Relaxed surfaces of TiO2 (Cmce)

Miller indices refer to the conventional cell with roughly a = 3.8 Å, b = 12.2 Å, c = 25.0 Å. A slab's termination, or an adsorbate's site, needn't be the most stable one. Unless it was free, the lattice is the bulk crystal's, which may come from another functional.

A (001) slab (32 O and 16 Ti atoms), relaxed in r2SCAN:
48
Lattice="3.7526 0 0 1.8763 6.0943 0 0 0 37.7393" pbc="T T F"
O 1.876 5.135 7.187
O 1.876 1.301 7.363
O 3.753 2.914 7.419
Ti 3.753 0.823 7.71
Ti 1.876 3.373 7.715
O 3.753 0.698 9.482
O 1.876 3.499 9.519
Ti 3.753 0.827 11.302
Ti 1.876 3.3 11.29
O 1.876 1.299 11.37
O 3.753 2.93 11.668
O 1.876 5.137 11.803
O 3.753 0.975 13.476
O 1.876 3.168 13.569
O 3.753 4.816 13.855
Ti 1.876 5.274 13.942
Ti 3.753 2.818 13.968
O 3.753 2.719 15.745
O 1.876 5.243 15.772
Ti 3.753 2.711 17.566
Ti 1.876 5.259 17.554
O 3.753 0.95 17.838
O 1.876 3.082 17.899
O 3.753 4.88 17.907
O 3.753 3.082 19.841
O 1.876 4.88 19.832
O 1.876 0.95 19.901
Ti 1.876 2.711 20.173
Ti 3.753 5.259 20.186
O 1.876 2.719 21.994
O 3.753 5.243 21.968
Ti 1.876 2.818 23.772
Ti 3.753 5.274 23.797
O 1.876 4.816 23.884
O 3.753 3.168 24.171
O 1.876 0.975 24.263
O 3.753 5.137 25.937
O 1.876 2.93 26.072
Ti 1.876 0.827 26.437
O 3.753 1.299 26.37
Ti 3.753 3.3 26.45
O 3.753 3.499 28.221
O 1.876 0.698 28.257
Ti 1.876 0.823 30.03
Ti 3.753 3.373 30.025
O 1.876 2.914 30.321
O 3.753 1.301 30.376
O 3.753 5.135 30.553

A (111) slab (96 O and 48 Ti atoms), relaxed in r2SCAN:
144
Lattice="6.3766 0 0 1.1042 25.219 0 0 0 26.1433" pbc="T T F"
O 1.34 19.322 7.455
O 2.457 6.586 7.892
O 7.373 23.154 7.927
O 4.682 19.033 8.058
O 6.748 12.987 8.291
Ti 2.933 19.633 8.341
O 3.102 21.373 8.515
O 5.813 6.377 8.563
O 4.155 8.766 8.631
Ti 4.05 6.992 8.742
O 2.112 10.857 8.688
Ti 6.377 19.158 8.74
Ti 2.622 23.166 8.686
O 6.706 17.078 8.93
O 4.595 23.585 8.881
O 2.67 25.181 8.925
Ti 2.027 12.94 9.012
O 3.981 12.462 9.127
O 2.254 14.788 9.092
Ti 1.158 6.432 9.206
O 6.237 20.989 9.218
Ti 3.915 10.446 9.338
O 3.365 2.09 9.45
O 1.492 4.406 9.39
Ti 6.236 22.774 9.379
Ti 2.062 16.486 9.609
Ti 3.374 0.237 9.677
O 1.074 8.287 9.739
O 5.782 10.752 9.71
Ti 5.672 12.935 9.796
O 3.885 16.863 9.754
O 2.05 18.865 9.794
O 6.327 25.083 9.924
Ti 3.236 3.771 10.052
Ti 1.091 10.017 10.07
O 5.063 4.122 10.231
O 3.232 6.259 10.234
O 5.609 14.721 10.158
O 1.791 23.099 10.299
Ti 5.523 16.529 10.368
Ti 0.529 0.274 10.502
O 1.28 12.594 10.607
O 0.495 2.041 10.705
Ti 0.337 3.873 10.858
O 3.071 10.078 10.854
O 5.999 18.639 10.864
O 2.549 0.061 11.234
O 0.811 5.943 11.326
O 1.352 16.583 11.267
O 5.987 22.696 11.405
O 2.543 3.874 11.702
Ti 1.628 18.909 11.677
O 5.44 12.507 11.785
O 1.615 20.7 11.937
O 0.869 10.25 12.06
O 3.327 18.542 12.097
Ti 1.479 22.467 12.121
Ti 2.826 6.257 12.157
O 5.328 16.542 12.394
O 1.422 24.773 12.363
O 4.551 5.854 12.522
O 2.828 7.991 12.48
Ti 0.92 12.549 12.53
Ti 5.057 18.777 12.529
O 3.244 22.908 12.644
Ti 2.793 9.802 12.796
O 5.038 20.555 12.751
O 6.527 3.854 12.855
O 2.691 11.943 12.899
O 0.993 14.276 12.906
Ti 6.251 6.07 13.002
Ti 4.989 22.359 12.954
Ti 0.981 16.089 13.142
O 6.239 7.882 13.237
O 4.542 10.216 13.245
Ti 3.348 25.019 13.189
Ti 4.44 12.357 13.348
O 7.081 18.305 13.288
O 2.195 1.604 13.393
O 5.093 24.47 13.499
Ti 2.175 3.382 13.614
Ti 6.312 9.61 13.614
O 2.681 16.305 13.621
O 1.904 5.617 13.749
O 4.404 14.168 13.663
O 6.914 22.605 13.78
O 3.906 3.616 14.046
Ti 4.407 15.901 13.987
Ti 6.857 24.911 14.022
O 6.363 11.909 14.083
O 5.618 1.458 14.206
O 1.792 9.651 14.358
O 4.689 18.285 14.441
Ti 5.605 3.25 14.466
O 2.35 24.682 14.738
O 6.421 16.216 14.817
O 5.88 5.575 14.876
O 4.683 22.098 14.909
O 1.234 3.52 15.279
O 4.161 12.081 15.289
Ti 6.895 18.285 15.286
O 6.737 20.117 15.439
O 5.953 9.564 15.536
Ti 6.704 21.885 15.641
Ti 1.709 5.63 15.776
O 6.546 24.279 15.845
O 4.001 15.9 15.91
O 2.169 18.036 15.912
O 1.623 7.438 15.985
Ti 6.141 12.142 16.074
Ti 3.996 18.387 16.091
O 2.01 22.295 16.22
O 5.182 3.294 16.349
Ti 1.56 9.224 16.347
O 3.348 5.296 16.39
O 1.45 11.407 16.433
O 6.158 13.872 16.404
Ti 5.17 5.673 16.535
Ti 3.859 21.922 16.467
O 3.868 20.068 16.694
Ti 3.317 11.713 16.806
O 5.74 17.753 16.754
Ti 2.1 24.604 16.764
O 0.995 1.17 16.925
Ti 6.075 15.727 16.937
O 3.252 9.697 17.016
O 4.978 7.37 17.051
Ti 5.205 9.219 17.131
O 0.526 5.081 17.213
O 5.667 22.197 17.219
O 3.741 23.793 17.263
Ti 0.856 3.001 17.404
Ti 3.182 15.167 17.401
O 5.12 11.301 17.455
O 3.078 13.393 17.512
Ti 5.715 24.212 17.457
O 4.13 0.785 17.629
O 1.419 15.782 17.58
Ti 4.3 2.526 17.802
O 0.484 9.172 17.852
O 2.55 3.126 18.086
O 7.34 24.224 18.216
O 4.776 15.573 18.251
O 5.892 2.837 18.688

A (021) slab (64 O and 32 Ti atoms), relaxed in r2SCAN:
96
Lattice="3.7526 0 0 1.8763 25.6958 0 0 0 28.452" pbc="T T F"
O 3.753 0.055 7.266
Ti 3.753 25.44 7.73
O 3.753 23.666 7.855
O 3.753 13.027 8.425
O 1.876 21.567 8.422
Ti 3.753 22.029 8.71
O 3.753 19.989 8.826
Ti 1.876 12.809 8.933
O 1.876 11.063 9.237
Ti 1.876 19.698 9.305
O 1.876 0.503 9.391
O 1.876 17.904 9.497
O 3.753 8.865 9.584
O 3.753 15.911 9.778
Ti 1.876 9.335 9.906
O 1.876 7.269 9.973
Ti 1.876 16.19 10.127
Ti 3.753 7 10.438
O 3.753 22.444 10.43
O 3.753 5.134 10.536
O 1.876 13.879 10.458
O 1.876 3.002 10.884
O 1.876 20.269 11
Ti 1.876 0.933 11.136
Ti 3.753 3.503 11.265
O 3.753 1.365 11.506
O 1.876 9.667 11.621
O 3.753 24.856 11.747
O 1.876 16.118 11.986
O 3.753 7.506 12.121
Ti 3.753 23.143 12.104
Ti 1.876 13.961 12.325
O 1.876 22.769 12.543
O 1.876 12.171 12.776
O 3.753 14.141 12.763
Ti 1.876 20.468 12.766
O 3.753 3.596 13.08
O 3.753 20.816 13.091
O 1.876 1.449 13.242
O 1.876 18.699 13.222
Ti 1.876 10.468 13.266
Ti 3.753 1.384 13.646
O 3.753 10.14 13.669
Ti 1.876 16.979 13.692
Ti 3.753 7.866 13.907
O 1.876 25.316 14.011
O 1.876 8.277 14.181
O 3.753 16.68 14.159
O 1.876 14.798 14.293
O 3.753 23.201 14.271
O 3.753 6.162 14.441
Ti 1.876 23.611 14.545
Ti 3.753 4.397 14.806
Ti 3.753 14.498 14.76
O 1.876 21.337 14.783
O 1.876 4.332 15.21
O 3.753 12.779 15.23
Ti 3.753 21.009 15.186
O 3.753 2.185 15.372
O 1.876 10.661 15.361
Ti 3.753 11.009 15.686
O 1.876 17.336 15.689
O 3.753 19.307 15.676
O 3.753 8.708 15.909
Ti 3.753 17.516 16.127
Ti 1.876 8.335 16.348
O 1.876 23.971 16.331
O 3.753 15.36 16.466
O 1.876 6.621 16.705
O 3.753 21.811 16.831
O 3.753 4.417 16.946
Ti 3.753 2.278 17.187
Ti 1.876 4.848 17.316
O 3.753 11.208 17.451
O 1.876 2.78 17.568
O 3.753 0.648 17.916
O 1.876 9.034 18.022
O 3.753 17.599 17.994
Ti 1.876 24.477 18.014
Ti 3.753 15.288 18.325
Ti 3.753 22.142 18.546
O 3.753 24.208 18.479
O 1.876 15.566 18.674
O 1.876 22.612 18.868
O 3.753 13.574 18.955
O 1.876 5.279 19.061
Ti 3.753 11.779 19.147
O 3.753 20.414 19.215
Ti 3.753 18.668 19.519
O 1.876 11.488 19.626
Ti 1.876 9.448 19.742
O 3.753 9.911 20.03
O 1.876 18.451 20.027
O 1.876 7.811 20.597
Ti 1.876 6.037 20.722
O 3.753 5.726 21.186
